Relaxed structures from a DFT study of one H2O molecule in amorphous Al2SiO5

They can include metastable forms, forms that only their symmetry keeps from distorting, and reference structures, such as a clean host or a free molecule. Many lattices were held, and may come from another functional. Learned potentials proposed many of the starting structures, and made any amorphous part.

A cell of the film with one added H2O (28 Al, 2 H, 71 O and 14 Si atoms), relaxed in r2SCAN+rVV10:
115
Lattice="10.8917 -0.079 0.1171 -0.082 11.3773 -0.0126 0.1169 -0.006 10.499" pbc="T T T"
Al 5.355 4.858 0.06
Al 9.458 3.244 0.17
Si 7.991 9.814 0.154
O 0.737 11.326 0.299
O 2.056 5.99 0.413
O 6.217 6.421 0.446
O 1.552 8.791 0.547
Al 10.836 7.793 0.604
O 8.467 8.244 0.6
O 10.823 2.441 0.795
O 5.312 0.763 0.898
Al 3.839 2.062 0.97
Si 0.878 10.148 1.328
O 2.147 2.152 1.424
O 8.701 4.146 1.431
O 3.996 7.626 1.387
O 7.26 10.571 1.428
O 10.331 9.28 1.618
Al 2.991 6.196 1.827
Si 6.582 0.583 1.915
O 7.505 1.901 1.885
Si 0.796 2.753 2.05
O 4.493 5.215 1.951
Al 5.521 6.832 2.02
O 10.308 6.788 2.001
Al 8.986 8.028 2.359
Si 7.827 3.399 2.543
O 0.871 4.285 2.519
O 1.789 10.297 2.628
O 4.314 2.421 2.694
O 7.069 7.569 2.748
Al 0.427 5.886 3.015
O 0.202 1.708 3.098
O 6.518 4.171 3.074
O 2.104 6.617 3.263
Al 4.789 4.008 3.436
O 6.061 0.397 3.451
O 8.769 3.096 3.841
O 5.02 6.947 3.913
O 9.135 8.666 3.938
Al 4.253 1.366 4.153
Al 9.72 1.694 4.189
Si 6.389 7.769 4.252
Al 2.211 10.01 4.258
O 5.983 9.343 4.509
O 8.632 0.373 4.584
O 3.533 4.858 4.615
O 3.616 11.113 4.596
O 10.584 5.928 4.666
Al 7.001 10.889 4.703
Al 3.216 6.717 4.834
O 2.483 2.064 4.863
H 7.762 3.162 4.909
O 3.212 8.684 5.042
O 4.895 2.813 5.054
O 0.805 10.242 5.268
O 7.431 7.375 5.424
Si 8.753 8.388 5.465
Al 4.6 9.967 5.569
Al 3.095 3.549 5.749
O 10.583 1.388 5.751
O 7.353 3.046 5.826
O 5.964 0.005 6.02
Si 1.283 1.748 5.969
Si 0.062 6.632 5.966
O 8.2 9.827 6.008
O 1.662 6.961 6.089
Al 9.301 11.28 6.197
H 8.005 3.471 6.447
O 9.976 7.848 6.355
O 1.368 3.265 6.621
Al 5.693 3.45 6.555
O 4.041 6.758 6.624
O 1.858 0.58 6.929
O 6.065 5.129 6.857
Si 0.978 10.508 6.874
Al 2.907 8.157 7.11
O 10.449 5.48 7.204
O 4.453 9.29 7.184
O 3.99 3.477 7.272
Al 6.647 0.67 7.485
O 8.389 0.718 7.455
O 10.365 10.747 7.536
O 1.765 9.376 7.62
Si 5.173 6.177 7.659
O 8.399 4.003 7.858
O 6.331 2.371 7.977
Al 0.81 3.488 8.371
O 1.945 5.075 8.424
Si 9.391 5.227 8.38
O 5.968 7.435 8.376
Al 5.547 9.255 8.579
O 0.118 1.788 8.721
O 5.786 11.122 8.694
Al 9.618 0.645 8.813
Si 7.487 3.109 8.9
Al 3.464 3.929 8.933
O 4.59 5.4 9.022
O 8.535 6.411 8.957
O 2.882 7.502 8.953
O 2.12 2.92 9.36
O 10.316 4.3 9.412
Si 1.754 6.348 9.379
O 0.296 7.035 9.481
O 7.05 9.112 9.596
O 8.54 2.116 9.668
Al 7.315 7.304 9.763
O 9.087 10.791 9.938
O 6.901 4.053 10.002
O 4.394 9.556 9.969
Al 4.61 11.294 9.98
O 3.325 0.891 10.133
Al 1.512 1.484 10.203
O 4.385 3.446 10.462
Al 3.287 8.359 10.5

A cell of the film with one added H2O (28 Al, 2 H, 71 O and 14 Si atoms), relaxed in r2SCAN+rVV10:
115
Lattice="10.8917 -0.079 0.1171 -0.082 11.3773 -0.0126 0.1169 -0.006 10.499" pbc="T T T"
Si 7.937 9.816 0.142
Al 9.364 3.274 0.22
O 6.228 6.298 0.445
O 1.913 6.449 0.39
O 1.677 8.961 0.421
Al 0.263 7.729 0.541
O 0.636 0.083 0.594
O 8.313 8.262 0.645
O 5.191 0.693 0.934
O 10.813 2.629 0.927
Al 3.816 2.017 1.028
Si 0.919 10.109 1.336
O 4.011 7.467 1.394
O 7.207 10.619 1.392
O 2.122 2.189 1.497
O 8.615 4.147 1.5
O 10.433 9.12 1.56
H 10.448 0.506 1.779
O 7.277 2.009 1.825
Al 2.86 6.027 1.841
Si 6.507 0.608 1.908
O 4.371 5.095 1.968
Al 5.499 6.632 2.044
O 10.346 6.711 1.994
Si 0.922 3.102 2.06
O 1.39 4.682 2.154
Al 8.989 7.929 2.279
O 9.867 0.538 2.604
Si 7.72 3.425 2.64
O 4.314 2.378 2.748
O 7.055 7.435 2.738
O 1.788 10.252 2.66
H 9.439 11.028 2.771
O 6.443 4.344 3.027
Al 0.521 5.976 3.055
O 2.147 6.759 3.305
O 0.277 2.732 3.45
O 6.048 0.37 3.461
Al 4.771 3.973 3.477
O 9.101 8.68 3.832
O 8.522 2.988 3.942
O 5.015 6.879 3.946
Al 9.725 1.745 4.062
Al 4.421 1.33 4.208
Si 6.397 7.708 4.223
Al 2.247 9.995 4.282
O 6.001 9.294 4.48
O 3.637 11.111 4.615
O 8.568 0.421 4.67
O 3.49 4.816 4.66
O 10.689 5.787 4.692
Al 7.018 10.852 4.701
Al 3.273 6.731 4.82
O 2.565 2.098 4.978
O 5.171 2.779 5.03
O 3.25 8.682 5.075
O 0.834 10.205 5.276
O 7.469 7.345 5.386
Si 8.771 8.374 5.381
O 10.635 1.256 5.624
Al 4.633 9.937 5.555
Al 2.855 3.655 5.827
Si 1.275 1.715 5.949
Si 0.112 6.609 5.958
O 8.234 9.792 5.969
O 5.881 11.322 5.999
O 1.708 6.941 6.103
O 10.03 7.836 6.216
Al 9.302 11.285 6.181
Al 5.532 3.466 6.592
O 4.082 6.742 6.603
O 1.236 3.23 6.674
O 6.063 5.081 6.856
Si 0.981 10.495 6.878
O 1.836 0.578 6.954
Al 2.952 8.177 7.07
O 4.494 9.275 7.176
O 3.877 3.466 7.263
O 10.514 5.544 7.257
Al 6.631 0.602 7.478
O 8.376 0.645 7.49
O 10.366 10.736 7.54
O 1.798 9.378 7.612
O 6.44 2.373 7.703
O 8.486 3.986 7.666
Si 5.181 6.154 7.662
Si 9.368 5.213 8.325
Al 0.745 3.44 8.45
O 5.951 7.395 8.413
O 1.924 5.062 8.495
Al 5.543 9.237 8.587
Si 7.59 3.1 8.684
O 5.697 11.162 8.716
Al 9.614 0.592 8.834
O 0.132 1.719 8.869
O 8.499 6.372 8.94
O 2.932 7.499 8.857
Al 3.428 3.911 8.964
O 4.573 5.347 9.01
Si 1.709 6.457 9.242
O 2.087 2.931 9.44
O 10.255 4.288 9.418
O 0.267 7.161 9.376
O 7.085 9.128 9.496
O 8.558 2.121 9.596
O 6.92 4.009 9.776
Al 7.313 7.283 9.793
O 4.425 9.472 9.994
O 9.107 10.779 10.006
Al 4.506 11.225 10.01
O 3.195 0.801 10.218
Al 1.459 1.504 10.3
O 4.41 3.357 10.441
Al 5.536 4.749 10.481
Al 3.344 8.217 10.515

A cell of the film with one added H2O (28 Al, 2 H, 71 O and 14 Si atoms), relaxed in r2SCAN+rVV10:
115
Lattice="10.8917 -0.079 0.1171 -0.082 11.3773 -0.0126 0.1169 -0.006 10.499" pbc="T T T"
Al 3.187 8.331 0.038
Al 9.38 3.27 0.196
Si 7.912 9.856 0.178
O 2.329 5.79 0.345
O 0.737 11.274 0.29
O 6.238 6.378 0.428
Al 10.761 7.851 0.428
O 8.378 8.306 0.648
O 1.565 8.725 0.588
O 10.757 2.428 0.797
O 5.284 0.788 0.931
Al 3.806 2.077 1.015
Si 0.889 10.102 1.339
O 2.1 2.165 1.448
O 4.044 7.596 1.403
O 7.218 10.63 1.442
O 8.686 4.139 1.51
O 10.32 9.308 1.649
Al 3.039 6.153 1.841
Si 6.556 0.641 1.949
O 10.312 6.84 1.935
O 7.466 1.961 1.959
Si 0.743 2.802 2.042
O 4.513 5.178 2.002
Al 5.563 6.748 2.033
O 0.851 4.351 2.44
Al 9.036 8.071 2.35
O 1.829 10.307 2.611
O 4.308 2.43 2.739
Si 7.828 3.446 2.69
O 7.066 7.526 2.766
Al 0.417 5.947 2.955
O 6.523 4.295 3.087
O 0.154 1.834 3.162
O 2.129 6.609 3.251
O 6.041 0.395 3.48
Al 4.831 4.002 3.486
O 9.095 8.694 3.942
O 8.676 3.133 4.019
O 5.014 6.921 3.951
Al 4.388 1.362 4.192
Al 2.247 10.031 4.238
Al 9.666 1.77 4.266
Si 6.391 7.74 4.258
O 5.983 9.32 4.512
O 8.62 0.377 4.597
O 10.61 5.973 4.63
O 3.628 11.139 4.618
O 3.541 4.83 4.68
Al 7.01 10.856 4.703
Al 3.245 6.734 4.815
O 2.536 2.119 4.951
O 5.182 2.773 5.024
O 3.226 8.699 5.032
O 0.832 10.242 5.242
O 7.434 7.365 5.444
Si 8.745 8.384 5.467
Al 4.596 9.953 5.568
O 10.597 1.334 5.768
Al 2.878 3.667 5.829
Si 0.086 6.658 5.936
O 5.959 -0.038 6.019
Si 1.289 1.721 5.979
O 8.19 9.818 6.022
O 1.694 6.966 6.065
Al 9.297 11.264 6.186
O 10.004 7.88 6.33
O 1.261 3.249 6.645
Al 5.536 3.486 6.575
O 4.058 6.769 6.622
O 6.057 5.113 6.786
Si 0.97 10.508 6.838
O 1.879 0.551 6.936
Al 2.897 8.132 7.122
O 10.52 5.548 7.215
O 4.402 9.307 7.204
O 3.903 3.429 7.257
O 8.371 0.704 7.431
Al 6.629 0.647 7.467
O 10.363 10.739 7.525
Si 5.2 6.174 7.633
O 1.663 9.312 7.615
O 6.436 2.417 7.717
O 8.447 4.068 7.673
Si 9.41 5.242 8.329
Al 0.778 3.45 8.414
O 2.011 5.015 8.359
O 5.978 7.434 8.364
H 0.321 8.906 8.633
Al 5.514 9.263 8.586
O 0.136 1.736 8.734
Si 7.563 3.179 8.693
O 5.747 11.166 8.709
Al 9.557 0.726 8.807
Al 3.451 3.902 8.963
O 4.626 5.353 8.966
O 8.567 6.421 8.963
O 2.88 7.485 8.962
O 2.096 2.913 9.409
O 10.262 4.244 9.373
Si 1.863 6.223 9.405
O 10.504 8.87 9.436
H 10.176 9.793 9.514
O 8.526 2.159 9.568
O 0.38 6.709 9.62
O 7.027 9.138 9.575
O 6.93 4.062 9.827
Al 7.333 7.313 9.767
O 9.007 10.863 9.946
O 4.375 9.556 9.982
Al 4.586 11.301 10.022
O 3.3 0.893 10.174
Al 1.484 1.461 10.239
O 4.425 3.413 10.455
Al 5.524 4.815 10.501

A cell of the film with one added H2O (28 Al, 2 H, 71 O and 14 Si atoms), relaxed in r2SCAN+rVV10:
115
Lattice="10.8917 -0.079 0.1171 -0.082 11.3773 -0.0126 0.1169 -0.006 10.499" pbc="T T T"
O 4.255 3.42 0.117
Si 7.981 9.68 0.093
O 0.691 0.03 0.427
Al 5.633 4.53 0.511
O 6.212 6.273 0.532
O 1.892 6.366 0.458
O 1.646 8.923 0.517
Al 0.234 7.72 0.562
O 8.354 8.127 0.582
O 0.181 2.69 0.698
O 5.436 0.768 0.914
Al 3.915 2.01 1.167
O 8.856 3.852 1.194
Si 0.835 10.144 1.326
O 3.957 7.519 1.389
O 7.204 10.346 1.396
O 10.356 9.138 1.513
O 2.207 2.131 1.667
O 7.864 1.546 1.814
Si 6.718 0.425 1.857
Al 2.888 6.043 1.893
O 10.347 6.715 2.026
Al 5.446 6.815 2.045
Si 0.935 3.029 2.101
O 6.372 3.781 2.055
Si 7.864 3.159 2.207
O 4.444 5.195 2.158
O 1.367 4.598 2.324
Al 9.004 7.965 2.253
O 1.643 10.321 2.691
O 7.012 7.525 2.75
O 4.394 2.361 2.856
Al 0.52 5.984 3.082
O 2.139 6.759 3.339
O 6.179 0.346 3.405
O 10.906 2.432 3.395
Al 4.936 3.989 3.54
O 8.298 3.197 3.791
O 9.135 8.622 3.832
O 4.932 7.079 3.958
Al 4.712 1.258 4.205
Si 6.364 7.793 4.237
Al 9.514 2.015 4.282
H 7.25 4.391 4.255
O 6.421 4.954 4.309
Al 2.192 10.136 4.294
O 6.002 9.374 4.503
O 8.634 0.496 4.563
O 3.65 11.195 4.594
O 3.548 4.852 4.734
O 10.664 5.811 4.714
Al 7.091 10.861 4.704
Al 3.26 6.765 4.849
O 2.339 2.24 4.948
O 5.263 2.723 5.081
O 3.165 8.792 5.103
H 6.323 5.221 5.277
O 0.789 10.422 5.313
O 7.432 7.415 5.409
Si 8.777 8.391 5.368
Al 4.599 9.978 5.546
O 10.485 1.493 5.763
Al 2.791 3.715 5.838
O 5.955 0.038 5.936
O 8.27 9.864 5.871
Si 1.17 1.866 6.008
Si 0.086 6.647 5.979
Al 9.437 -0.046 6.139
O 1.677 6.99 6.131
O 10.019 7.89 6.24
O 4.051 6.806 6.608
O 1.167 3.375 6.721
Al 5.43 3.434 6.661
O 5.974 5.084 6.821
Si 0.98 10.626 6.929
O 1.739 0.748 7.039
Al 2.917 8.233 7.082
O 10.46 5.578 7.243
O 4.503 9.315 7.17
O 3.8 3.433 7.277
O 8.336 0.641 7.383
Al 6.607 0.621 7.451
O 1.822 9.499 7.615
O 10.342 10.804 7.557
O 6.367 2.366 7.729
O 8.441 3.957 7.673
Si 5.08 6.136 7.707
Si 9.349 5.183 8.321
O 5.894 7.367 8.426
Al 0.803 3.468 8.489
O 1.919 5.007 8.621
Al 5.545 9.208 8.585
Si 7.505 3.116 8.706
O 5.743 11.134 8.699
Al 9.509 0.583 8.786
O 8.456 6.335 8.904
O 2.878 7.53 8.889
O 10.744 1.831 9.035
O 4.49 5.337 8.982
Al 3.475 3.888 9.053
O 2.168 2.737 9.328
Si 1.714 6.427 9.316
O 10.286 4.299 9.364
O 0.274 7.14 9.407
O 7.087 9.038 9.473
O 8.37 2.022 9.555
O 6.81 4.055 9.73
Al 7.25 7.176 9.784
O 4.446 9.498 10.009
O 9.04 10.749 9.955
Al 4.646 11.244 10.066
O 3.348 0.793 10.414
Al 9.742 2.927 10.407
Al 1.623 1.49 10.471
Al 3.315 8.282 10.512

A cell of the film with one added H2O (28 Al, 2 H, 71 O and 14 Si atoms), relaxed in r2SCAN+rVV10:
115
Lattice="10.8917 -0.079 0.1171 -0.082 11.3773 -0.0126 0.1169 -0.006 10.499" pbc="T T T"
Al 3.268 8.381 0.048
Al 9.331 3.355 0.224
Si 7.979 9.808 0.158
O 0.712 0.032 0.424
O 1.855 6.35 0.523
O 6.256 6.296 0.45
O 1.716 8.941 0.617
Al 0.295 7.75 0.668
O 8.33 8.246 0.665
O 10.793 2.651 0.824
O 5.351 0.867 0.897
Al 3.81 2.101 1.045
O 4.075 7.552 1.375
Si 0.874 10.193 1.369
O 7.268 10.658 1.397
O 2.103 2.187 1.486
O 8.646 4.222 1.564
O 10.414 9.162 1.602
Si 6.63 0.676 1.901
Al 2.95 6.221 1.881
O 7.503 2.022 2.033
Si 0.787 2.914 2.068
O 4.351 5.184 2.085
Al 5.543 6.647 2.055
O 10.35 6.746 2.093
Al 9.034 8 2.31
O 1.096 4.45 2.467
Si 7.777 3.536 2.732
O 1.708 10.41 2.71
O 4.327 2.432 2.767
O 7.034 7.487 2.765
O 6.438 4.377 3.076
Al 0.495 5.934 3.123
O 0.066 2.056 3.193
O 2.128 6.748 3.332
O 6.1 0.424 3.438
Al 4.738 4.035 3.525
O 9.091 8.655 3.894
O 4.975 6.984 3.97
O 8.591 3.299 4.122
Al 4.602 1.342 4.164
Si 6.341 7.835 4.214
Al 9.619 1.926 4.337
Al 2.219 10.156 4.312
O 5.963 9.421 4.419
O 8.622 0.497 4.625
O 3.644 11.243 4.637
O 3.51 4.89 4.739
Al 7.067 10.893 4.686
O 10.734 5.83 4.804
Al 3.256 6.814 4.851
O 2.368 2.266 5
O 5.195 2.799 5.056
O 3.232 8.804 5.069
O 0.819 10.342 5.334
Si 8.745 8.421 5.437
O 7.332 7.544 5.455
H 8.806 4.896 5.619
Al 4.618 10.021 5.553
O 10.539 1.458 5.836
Al 2.776 3.758 5.873
O 8.239 9.894 5.948
O 5.988 0.027 5.971
Si 1.22 1.847 6.088
Si 0.134 6.7 6.05
O 1.728 7.076 6.137
Al 9.416 -0.035 6.227
H 7.545 5.509 6.341
O 8.532 5.572 6.27
O 10.008 7.908 6.29
Al 5.48 3.467 6.642
O 4.074 6.819 6.632
O 1.194 3.369 6.788
O 6.047 5.114 6.825
Si 0.997 10.587 6.94
O 1.835 0.677 7.019
Al 2.952 8.251 7.125
O 4.518 9.34 7.18
O 3.841 3.53 7.283
O 10.686 5.623 7.395
Al 6.648 0.628 7.457
O 8.382 0.709 7.505
O 10.367 10.778 7.576
O 8.554 3.719 7.675
Si 5.177 6.215 7.658
O 1.833 9.476 7.666
O 6.371 2.369 7.769
Si 9.277 5.183 8.088
O 5.953 7.439 8.411
Al 0.697 3.521 8.55
O 1.959 5.126 8.611
Al 5.575 9.282 8.598
Si 7.608 2.983 8.74
O 5.77 11.176 8.708
O 0.12 1.77 8.836
O 8.406 6.297 8.833
Al 9.629 0.621 8.885
Al 3.401 3.974 8.998
O 4.62 5.37 8.979
O 2.936 7.557 8.97
O 2.095 2.942 9.433
O 10.153 4.338 9.38
Si 1.705 6.503 9.368
O 0.293 7.253 9.493
O 7.101 9.121 9.528
O 8.526 2.042 9.725
O 6.983 3.983 9.787
Al 7.361 7.278 9.785
Al 4.701 -0.04 10.037
O 4.471 9.587 10.014
O 9.137 10.737 9.976
O 3.301 0.892 10.234
Al 1.471 1.513 10.274
Al 5.599 4.775 10.406
O 4.399 3.474 10.49

A cell of the film with one added H2O (28 Al, 2 H, 71 O and 14 Si atoms), relaxed in r2SCAN+rVV10:
115
Lattice="10.8917 -0.079 0.1171 -0.082 11.3773 -0.0126 0.1169 -0.006 10.499" pbc="T T T"
Al 9.318 3.198 0.199
Si 7.873 9.786 0.18
O 6.217 6.288 0.347
O 0.638 11.276 0.289
O 1.797 6.245 0.463
O 8.305 8.235 0.628
O 1.68 8.817 0.573
Al 0.274 7.637 0.659
O 5.31 0.768 0.843
O 10.745 2.437 0.793
Al 3.791 2.064 0.964
O 4.031 7.502 1.311
Si 0.855 10.093 1.299
O 2.083 2.061 1.432
O 8.651 4.131 1.492
O 7.288 10.629 1.464
O 10.401 9.068 1.552
Al 2.923 6.163 1.815
Si 6.574 0.625 1.873
O 7.439 1.972 1.904
Si 0.759 2.769 2.02
O 4.32 5.136 2.029
Al 5.525 6.586 1.961
O 10.299 6.664 2.081
Al 8.977 7.935 2.252
O 1.035 4.32 2.357
O 1.69 10.334 2.635
O 4.3 2.369 2.691
Si 7.75 3.458 2.652
O 7.025 7.364 2.701
O 6.418 4.309 2.976
Al 0.449 5.783 3.061
O 0.081 1.931 3.183
O 2.074 6.631 3.269
O 6.056 0.366 3.408
Al 4.727 3.973 3.443
O 8.95 8.725 3.777
O 4.967 6.878 3.921
O 8.54 3.141 4.017
Al 4.527 1.279 4.106
Si 6.367 7.67 4.176
Al 2.191 10.062 4.239
Al 9.594 1.821 4.282
O 5.981 9.264 4.409
O 8.616 0.37 4.557
Al 7.051 10.774 4.606
O 3.624 11.133 4.564
O 3.485 4.799 4.671
O 10.712 5.583 4.751
Al 3.239 6.699 4.789
O 2.391 2.138 4.946
O 5.145 2.74 4.979
O 3.179 8.694 5.004
Si 8.735 8.35 5.321
O 0.785 10.283 5.256
O 7.435 7.32 5.356
Al 4.602 9.914 5.48
O 10.523 1.354 5.791
Al 2.795 3.647 5.806
Si 0.105 6.551 5.924
O 8.221 9.775 5.932
O 5.897 11.284 5.888
Si 1.212 1.733 6.011
O 10.086 7.824 5.998
O 1.701 6.89 6.079
Al 9.315 11.232 6.138
Al 5.491 3.453 6.535
O 4.075 6.758 6.565
O 1.194 3.263 6.708
O 6.068 5.066 6.751
Si 0.966 10.482 6.867
O 1.813 0.565 6.962
Al 2.922 8.145 7.045
O 4.445 9.275 7.117
O 3.848 3.452 7.225
O 10.432 5.653 7.315
Al 6.633 0.569 7.358
O 8.372 0.623 7.412
O 10.332 10.657 7.528
O 6.418 2.328 7.602
O 8.514 3.85 7.581
Si 5.227 6.171 7.563
O 1.741 9.32 7.575
Si 9.328 5.079 8.313
O 6.017 7.428 8.285
O 8.902 8.284 8.445
H 9.161 9.22 8.355
Al 0.727 3.375 8.466
O 1.902 5.059 8.5
Al 5.498 9.244 8.54
Si 7.589 2.988 8.6
H 9.743 7.815 8.64
O 5.727 11.142 8.611
Al 9.588 0.574 8.808
O 0.137 1.656 8.759
Al 3.396 3.932 8.925
O 4.608 5.353 8.888
O 2.887 7.472 8.913
O 8.37 6.019 9.104
Si 1.678 6.413 9.309
O 2.087 2.898 9.412
O 10.246 4.19 9.389
O 8.546 2.03 9.548
O 0.239 7.148 9.455
O 6.901 3.836 9.726
Al 7.405 7.337 9.679
O 6.824 9.132 9.731
O 4.31 9.578 9.878
O 8.98 10.703 9.881
Al 4.585 11.299 9.935
O 3.292 0.878 10.13
Al 1.473 1.415 10.213
Al 5.593 4.761 10.307
O 4.365 3.468 10.436
Al 3.349 8.312 10.474

A cell of the film with one added H2O (28 Al, 2 H, 71 O and 14 Si atoms), relaxed in r2SCAN+rVV10:
115
Lattice="11.0831 -0.0884 0.2983 -0.0924 10.9986 0.2826 0.3009 0.2823 11.0026" pbc="T T T"
Si 1.597 8.426 0.748
O 2.854 7.393 0.755
O 4.732 0.03 0.94
O 0.129 1.484 0.973
Si 4.117 6.395 0.972
O 0.259 7.706 1.252
Al 6.731 7.791 1.268
Al 9.545 1.346 1.415
Al 1.689 1.877 1.449
O 8.879 10.704 1.357
O 9.449 4.899 1.746
O 1.928 9.707 1.656
O 5.293 7.104 1.808
O 7.092 3.279 1.858
O 3.679 5.202 1.942
Al 9.828 6.796 1.891
O 8.392 7.864 1.855
O 6.542 9.399 2.095
O 1.79 3.502 2.297
Al 8.29 9.529 2.454
O 4.416 2.71 2.561
Si 5.414 10.517 2.553
Si 3.352 3.871 2.709
O 6.435 0.686 2.846
Al 8.507 3.869 2.834
Al 6.051 2.35 2.944
O 2.1 0.85 2.968
O 9.196 2.174 2.995
Al 2.565 9.981 3.255
O 4.295 9.937 3.495
H 2.244 7.09 3.639
O 9.724 6.636 3.658
H 3.669 7.875 3.726
O 2.703 8.002 3.732
Al 0.975 4.219 3.846
O 7.675 4.985 3.905
O 1.218 5.959 3.918
O 8.788 9.886 4.04
O 3.08 4.155 4.299
O 0.765 2.507 4.414
O 10.122 4.081 4.424
O 0.043 8.858 4.396
Si 1.467 0.89 4.546
Al 10.071 2.217 4.572
O 6.559 2.776 4.609
Al 11.101 7.045 4.636
O 10.857 0.337 4.798
Al 9.07 5.521 4.976
Si 10.033 9.858 5.021
O 2.081 10.284 5.005
Al 6.568 4.57 5.246
O 5.281 6.03 5.158
Al 3.905 4.895 5.631
Al 7.131 1.587 5.809
O 6.829 8.203 5.797
O 8.921 1.951 5.933
O 10.196 6.467 6.05
O 4.134 8.275 5.98
O 6.845 10.884 5.952
O 1.934 1.269 6.11
Si 5.435 7.38 6.17
Al 2.593 9.033 6.2
O 7.867 5.108 6.33
O 5.188 3.947 6.388
Si 7.469 9.531 6.482
O 9.211 9.676 6.508
O 2.673 5.285 6.691
O 1.202 8.084 6.884
O 6.635 2.105 7.407
Si 1.157 1.211 7.505
Al 10.629 6.976 7.646
Al 9.272 2.214 7.657
O 5.544 6.83 7.68
O 2.721 9.849 7.805
O 11.119 2.339 7.888
Si 5.657 3.328 7.867
O 0.468 5.67 8.027
O 0.247 10.781 7.964
Al 8.04 5.137 8.14
Si 2.114 5.511 8.148
O 7.456 9.394 8.101
O 9.304 3.857 8.24
Al 1.124 9.164 8.388
Al 9.576 10.104 8.418
O 8.919 6.634 8.491
O 9.01 0.752 8.552
O 4.261 3.024 8.617
O 6.537 4.405 8.637
O 10.505 8.408 8.747
O 2.104 1.441 8.774
Al 11.028 3.913 8.878
O 1.936 4.008 8.913
O 2.869 6.673 8.909
Al 4.584 7.009 9.122
Si 2.907 2.708 9.435
O 4.832 8.798 9.45
Al 3.491 9.973 9.362
O 4.425 0.428 9.455
Al 6.535 9.292 9.575
Al 9.041 7.859 9.869
O 1.917 9.268 10.111
O 9.116 9.684 10.109
Al 8.647 0.323 10.351
O 6.772 10.863 10.425
Si 5.548 0.847 10.515
O 7.285 7.999 10.516
O 6.092 2.343 10.557
O 10.767 4.193 10.554
O 8.164 4.795 10.589
O 4.955 6.151 10.562
O 8.782 2.063 10.993
O 2.974 2.524 11.014
O 9.884 6.78 10.993
Al 7.454 3.268 11.089
Si 9.643 5.161 11.1

A cell of the film with one added H2O (28 Al, 2 H, 71 O and 14 Si atoms), relaxed in r2SCAN+rVV10:
115
Lattice="11.0831 -0.0884 0.2983 -0.0924 10.9986 0.2826 0.3009 0.2823 11.0026" pbc="T T T"
O 2.335 7.039 0.723
Si 3.865 6.534 0.837
Si 1.462 8.409 0.775
O 4.76 0.045 1.041
O 0.194 1.477 0.996
O 4.808 7.754 1.249
Al 6.569 7.678 1.305
O 0.006 8.005 1.269
Al 9.604 1.27 1.427
Al 1.728 2.003 1.418
O 8.906 10.648 1.371
O 9.497 4.869 1.764
O 8.335 7.824 1.803
O 2.082 9.512 1.763
O 7.224 3.223 1.915
Al 9.768 6.811 1.884
O 3.962 5.374 2.017
O 6.546 6.016 2.033
H 5.672 5.572 2.086
O 1.902 3.63 2.232
O 6.556 9.325 2.215
Al 8.315 9.442 2.446
O 4.528 2.835 2.508
Si 5.468 10.468 2.629
Si 3.465 3.998 2.676
H 7.095 5.701 2.833
O 6.458 0.668 2.915
O 2.16 0.947 2.947
Al 8.668 3.799 2.908
O 9.268 2.072 3.014
Al 6.117 2.339 2.963
Al 2.695 10.222 3.192
O 4.333 9.931 3.589
O 9.732 6.627 3.662
Al 1.059 4.225 3.827
O 7.707 4.96 3.914
O 1.233 5.927 3.951
O 8.815 9.848 4.033
O 3.138 4.159 4.269
Al 0.068 7.117 4.318
O 0.798 2.516 4.371
O 10.066 4.03 4.375
O 0.067 8.84 4.441
Si 1.474 0.894 4.533
Al 10.104 2.162 4.592
O 6.599 2.781 4.635
O 10.88 0.322 4.792
O 2.108 10.282 4.93
Al 9.112 5.52 4.997
Si 10.038 9.829 5.034
O 5.321 6.006 5.093
Al 6.588 4.557 5.283
Al 3.923 4.918 5.612
Al 7.167 1.594 5.831
O 3.986 8.179 5.795
O 6.745 8.256 5.764
O 8.959 1.918 5.953
O 10.223 6.465 6.047
O 6.83 10.903 6.003
O 1.912 1.236 6.102
Si 5.356 7.399 6.066
Al 2.562 9.064 6.211
O 7.901 5.102 6.334
O 5.199 3.957 6.392
Si 7.435 9.531 6.509
O 9.192 9.666 6.521
O 2.666 5.236 6.665
O 1.174 8.125 6.879
O 6.735 2.188 7.43
Si 1.15 1.199 7.515
O 5.429 6.848 7.576
Al 9.241 2.191 7.691
Al 10.62 6.985 7.651
O 2.732 9.848 7.822
O 11.113 2.322 7.896
Si 5.69 3.371 7.877
O 0.45 5.652 8
O 0.251 10.769 7.994
Si 2.095 5.523 8.105
O 7.413 9.363 8.118
Al 8.062 5.135 8.155
O 9.303 3.84 8.252
Al 1.129 9.147 8.42
Al 9.577 10.069 8.441
O 8.923 6.635 8.494
O 9.003 0.716 8.574
O 4.308 2.998 8.611
O 6.517 4.493 8.636
O 2.131 1.457 8.754
O 2.791 6.765 8.794
O 10.516 8.39 8.787
Al 11.03 3.901 8.874
O 1.967 4.027 8.896
Al 4.519 7.026 9.041
Si 2.935 2.729 9.407
O 4.81 8.793 9.401
Al 3.491 9.985 9.394
O 4.416 0.425 9.551
Al 6.523 9.235 9.626
Al 9.019 7.82 9.92
O 9.089 9.643 10.117
O 1.911 9.313 10.158
Al 8.646 0.271 10.378
O 4.714 6.122 10.496
O 7.269 7.925 10.523
O 6.763 10.816 10.484
Si 5.565 0.825 10.593
O 6.147 2.314 10.608
O 10.807 4.153 10.56
O 8.209 4.727 10.594
O 8.843 2.007 11.01
O 3.011 2.57 10.989
O 9.922 6.728 10.992
Al 7.53 3.211 11.15
Si 9.678 5.114 11.121
